Computed properties of LiMn2OH3 (P4/mmm)

This crystal was derived from LiMg2OH3 (P4/mmm; itself a randomly generated crystal) by replacing Mg by Mn.

Method
The geometry is from PBEsol (VASP, 520 eV cutoff) under symmetry constraints. Values from the machine-learned potential CHGNet 0.3.0 follow a separate relaxation.

Computing times, on virtual CPUs of a shared server
Method | k-points | One run
PBEsol (VASP) | 9×9×9 | 4.4 min on 1 CPU
CHGNet 0.3.0 | n/a | under 1 s on 1 CPU
One run is the wall time to compute the 7-atom cell from scratch, at fixed geometry with those k-points, plus any analysis of its bands, orbitals and charges, which differs between methods.

The formation energy's elemental references include antiferromagnetic fcc Mn. The density of states is a broadened average over interpolated bands, and can be 20% or more from the value at the Fermi level itself. Bulk LiMn2OH3 was computed with parallel spins. At its relaxed geometry under PBEsol, one antiparallel start ends about 75 meV per magnetic atom higher, and no other order was tried.

Structure
The crystal is tetragonal (P4/mmm). Its primitive cell in POSCAR format:
LiMn2OH3
1.0
3.7895 0 0
0 0 -3.7895
0 3.6573 0
H Li O Mn
3 1 1 2
Direct
0 0 0
0.5 0 0.5
0 0.5 0.5
0.5 0.5 0.5
0.5 0.5 0
0 0.5 0
0.5 0 0

Stability
At 0 K, CHGNet 0.3.0 finds it unstable, with imaginary vibration at the zone centre (down to 335i cm⁻¹).

Properties
Property | PBEsol | CHGNet 0.3.0
Formation energy (eV/atom) | −0.429 | n/a
Spin moment per atom (μB) | 0.61 | n/a
Volume per atom (Å³) | 7.50 | 10.05
Bulk modulus (GPa) | n/a | 40
Density of states at E_F (states/eV per atom) | 0.48 | n/a

It has no band gap in PBEsol, and the states at the Fermi level are mainly Mn d.